Relaxed crystal structures

SrSi7N10 (Pc), relaxed in r2SCAN:
{"group": "Pc", "cell": {"a": 6.835, "b": 6.729, "c": 9.61, "beta": 106.12}, "sites": [["Sr", "2a", 0.0051, 0.0504, 0.0054], ["Si", "2a", 0.1015, 0.3761, 0.3556], ["Si", "2a", 0.2853, 0.3655, 0.6721], ["Si", "2a", 0.4121, 0.0258, 0.3372], ["Si", "2a", 0.467, 0.3708, 0.9773], ["Si", "2a", 0.5972, 0.0267, 0.649], ["Si", "2a", 0.6548, 0.3805, 0.2811], ["Si", "2a", 0.8419, 0.395, 0.5913], ["N", "2a", 0.0634, 0.3821, 0.532], ["N", "2a", 0.2037, 0.156, 0.3334], ["N", "2a", 0.2472, 0.416, 0.8404], ["N", "2a", 0.3826, 0.1317, 0.6879], ["N", "2a", 0.4524, 0.4618, 0.1412], ["N", "2a", 0.5044, 0.1175, 0.9931], ["N", "2a", 0.632, 0.1297, 0.3006], ["N", "2a", 0.6644, 0.4986, 0.4406], ["N", "2a", 0.7952, 0.1659, 0.6437], ["N", "2a", 0.8719, 0.422, 0.2263]]}

SrGeN2 (I-42d), relaxed in r2SCAN:
{"group": "I-42d", "cell": {"a": 5.646, "c": 7.191}, "sites": [["Ge", "4a", 0, 0, 0], ["Sr", "4b", 0, 0, 0.5], ["N", "8d", 0.1501, 0.25, 0.125]]}

SrGeN2 (Pbca), no spin, relaxed in r2SCAN:
{"group": "Pbca", "cell": {"a": 5.323, "b": 10.694, "c": 16.433}, "sites": [["Sr", "8c", 0.7566, -0.001, 0.0637], ["Sr", "8c", 0.7479, 0.257, 0.1885], ["Ge", "8c", 0.2851, 0.0225, 0.1873], ["Ge", "8c", 0.2899, 0.2719, 0.0622], ["N", "8c", 0.6343, 0.2518, 0.0384], ["N", "8c", 0.2595, 0.4428, 0.0874], ["N", "8c", 0.3769, 0.4911, 0.2861], ["N", "8c", 0.218, 0.1913, 0.1611]]}

SrSiN2 (I-42d), relaxed in r2SCAN:
{"group": "I-42d", "cell": {"a": 5.416, "c": 7.163}, "sites": [["Si", "4a", 0, 0, 0], ["Sr", "4b", 0, 0, 0.5], ["N", "8d", 0.1225, 0.25, 0.125]]}

SrGeN2 (Pbca), relaxed in r2SCAN:
{"group": "Pbca", "cell": {"a": 11.083, "b": 8.052, "c": 5.5}, "sites": [["Sr", "8c", 0.832, 0.0947, 0.486], ["Ge", "8c", 0.9552, 0.6419, 0.4371], ["N", "8c", 0.9176, 0.6759, 0.1161], ["N", "8c", 0.882, 0.0673, 0.0105]]}

SrSiN2 (C2/c), relaxed in r2SCAN:
{"group": "C2/c", "cell": {"a": 8.441, "b": 8.441, "c": 11.774, "beta": 100.26}, "sites": [["Sr", "8f", 0.0335, 0.1881, 0.3856], ["Sr", "8f", 0.2144, 0.4386, 0.104], ["Si", "8f", 0.1015, 0.1886, 0.6626], ["Si", "8f", 0.1448, 0.4349, 0.837], ["N", "4e", 0, 0.449, 0.25], ["N", "4e", 0, 0.9272, 0.25], ["N", "8f", 0.043, 0.3116, 0.9253], ["N", "8f", 0.2082, 0.0621, 0.5824], ["N", "8f", 0.2391, 0.3116, 0.7502]]}

SrGe6N8 (Imm2), relaxed in r2SCAN:
{"group": "Imm2", "cell": {"a": 8.279, "b": 9.697, "c": 5.081}, "sites": [["Sr", "2a", 0, 0, 0.417], ["Ge", "8e", 0.2054, 0.3406, 0.4164], ["Ge", "4d", 0, 0.3754, -0.0713], ["N", "8e", 0.187, 0.3095, 0.7753], ["N", "4d", 0, 0.3087, 0.2704], ["N", "4c", 0.1991, 0, -0.1731]]}

SrGe7N10 (Pc), relaxed in PBEsol:
{"group": "Pc", "cell": {"a": 7.206, "b": 7.137, "c": 10.176, "beta": 105.64}, "sites": [["Sr", "2a", 0.0378, 0.0204, 0.0283], ["Ge", "2a", 0.1015, 0.373, 0.3529], ["Ge", "2a", 0.2868, 0.3644, 0.6725], ["Ge", "2a", 0.4096, 0.0293, 0.34], ["Ge", "2a", 0.4661, 0.3695, 0.9768], ["Ge", "2a", 0.6055, 0.0278, 0.6495], ["Ge", "2a", 0.6555, 0.3774, 0.2816], ["Ge", "2a", 0.8408, 0.3933, 0.591], ["N", "2a", 0.065, 0.3713, 0.5311], ["N", "2a", 0.1815, 0.14, 0.3255], ["N", "2a", 0.2429, 0.4126, 0.8406], ["N", "2a", 0.3807, 0.126, 0.6861], ["N", "2a", 0.4531, 0.4599, 0.1421], ["N", "2a", 0.4969, 0.1162, 0.9946], ["N", "2a", 0.6388, 0.1245, 0.3057], ["N", "2a", 0.6673, 0.5005, 0.4406], ["N", "2a", 0.8143, 0.1547, 0.6411], ["N", "2a", 0.8719, 0.4152, 0.2211]]}

Sr2Ge5N8 (Pmn21), relaxed in PBEsol:
{"group": "Pmn2_1", "cell": {"a": 6.004, "b": 7.029, "c": 9.9}, "sites": [["Sr", "2a", 0, 0.8857, 0], ["Sr", "2a", 0, 0.8857, 0.3579], ["Ge", "4b", 0.2546, 0.6711, 0.6866], ["Ge", "2a", 0, 0.0564, 0.6756], ["Ge", "2a", 0, 0.4168, 0.4612], ["Ge", "2a", 0, 0.4038, 0.9059], ["N", "2a", 0, 0.1708, 0.5069], ["N", "4b", 0.2664, 0.9269, 0.6738], ["N", "4b", 0.2509, 0.4448, 0.0157], ["N", "2a", 0, 0.6045, 0.7842], ["N", "2a", 0, 0.1653, 0.8447], ["N", "2a", 0, 0.4439, 0.2722]]}

Sr2Ge5N8 (Cc), relaxed in PBEsol:
{"group": "Cc", "cell": {"a": 15.208, "b": 5.969, "c": 10.264, "beta": 112.84}, "sites": [["Sr", "4a", 0, 0.7652, 0], ["Sr", "4a", 0.619, 0.7419, 0.2092], ["Ge", "4a", 0.063, 0.8071, 0.3584], ["Ge", "4a", 0.7584, 0.2103, 0.3233], ["Ge", "4a", 0.7611, 0.4955, 0.0704], ["Ge", "4a", 0.3688, 0.2093, 0.3768], ["Ge", "4a", 0.859, 0.0011, 0.1337], ["N", "4a", 0.9954, 0.6438, 0.4437], ["N", "4a", 0.1335, -0.0045, 0.9995], ["N", "4a", 0.8071, 0.2496, 0.1853], ["N", "4a", 0.8009, 0.7553, 0.1834], ["N", "4a", 0.9867, 1.0027, 0.2217], ["N", "4a", 0.8358, 0.0166, 0.9414], ["N", "4a", 0.6313, 0.1573, 0.2685], ["N", "4a", 0.806, 0.4766, 0.4279]]}

SrGeN2 (P21/c), relaxed in r2SCAN:
{"group": "P2_1/c", "cell": {"a": 5.958, "b": 7.809, "c": 5.61, "beta": 111.26}, "sites": [["Sr", "4e", 0.1542, 0.0957, 0.3256], ["Ge", "4e", 0.399, 0.6441, 0.4078], ["N", "4e", 0.2954, 0.682, 0.0604], ["N", "4e", 0.2731, 0.0795, 0.9238]]}

SrGeN2 (P212121), relaxed in PBEsol:
{"group": "P2_12_12_1", "cell": {"a": 5.592, "b": 5.613, "c": 7.203}, "sites": [["Ge", "4a", 0.0031, 0.2327, 0.1249], ["Sr", "4a", 0.0385, 0.2509, 0.6258], ["N", "4a", 0.1515, 0.4592, 0.2775], ["N", "4a", 0.2372, 0.1002, -0.0296]]}

SrGeN2 (I-42d), relaxed in PBEsol:
{"group": "I-42d", "cell": {"a": 5.639, "c": 7.124}, "sites": [["Ge", "4a", 0, 0, 0], ["Sr", "4b", 0, 0, 0.5], ["N", "8d", 0.1542, 0.25, 0.125]]}
